Relaxed surfaces of Mg3Ga2S6 (R3)

Miller indices refer to the conventional cell with roughly a = 6.9 Å, c = 19.1 Å. A slab's termination, or an adsorbate's site, needn't be the most stable one. Unless it was free, the lattice is the bulk crystal's, which may come from another functional.

A (11-20) slab (10 Ga, 15 Mg and 30 S atoms), relaxed in r2SCAN+rVV10 with the first 22 atoms held:
55
Lattice="7.3706 0 0 1.0907 9.971 0 0 0 29.1961" pbc="T T F"
S 5.253 7.962 11.49
Mg 5.2 3.429 11.65
Mg 3.232 6.554 11.606
S 2.172 1.152 11.79
S 7.259 4.776 11.807
Mg 1.096 9.945 11.831
Ga 2.676 1.685 13.963
S 4.611 2.904 13.963
Ga 0.627 5.037 13.963
S 2.573 6.262 13.963
S 7.646 9.458 13.963
S 1.022 2.976 14.892
Mg 6.372 1.568 15.008
Mg 2.06 8.414 15.051
Mg 4.236 4.959 15.233
S 6.402 6.137 15.192
S 4.119 9.762 15.208
Ga 3.767 0.051 17.365
S 5.712 1.277 17.365
S 3.415 4.472 17.365
Ga 6.906 6.671 17.365
S 1.471 7.889 17.365
S 0.461 0.326 6.723
S 4.134 2.689 6.945
S 2.537 6.193 7.084
Ga 2.244 1.553 7.596
Mg 6.091 1.572 7.952
Ga 0.906 5.095 8.003
Mg 2.244 8.418 8.107
Mg 4.226 4.784 8.235
S 6.374 6.205 8.395
S 4.359 9.647 8.51
S 0.754 3.022 8.646
S 5.75 1.285 10.5
S 3.493 4.516 10.483
S 1.467 7.914 10.461
Ga 3.832 0.066 10.645
Ga 6.886 6.706 10.596
S 5.258 7.965 18.296
Mg 5.225 3.438 18.432
Mg 3.228 6.559 18.395
S 2.189 1.168 18.584
S 7.275 4.802 18.629
Mg 1.11 9.952 18.621
Ga 2.723 1.588 20.809
S 4.645 2.943 20.78
Ga 0.581 5.12 20.836
S 2.633 6.312 20.793
S 7.721 9.453 20.811
Mg 6.536 1.676 21.546
Mg 4.652 5.234 21.536
Mg 2.408 8.623 21.563
S 1.135 3.036 21.682
S 4.21 9.939 22.224
S 6.647 6.125 22.278
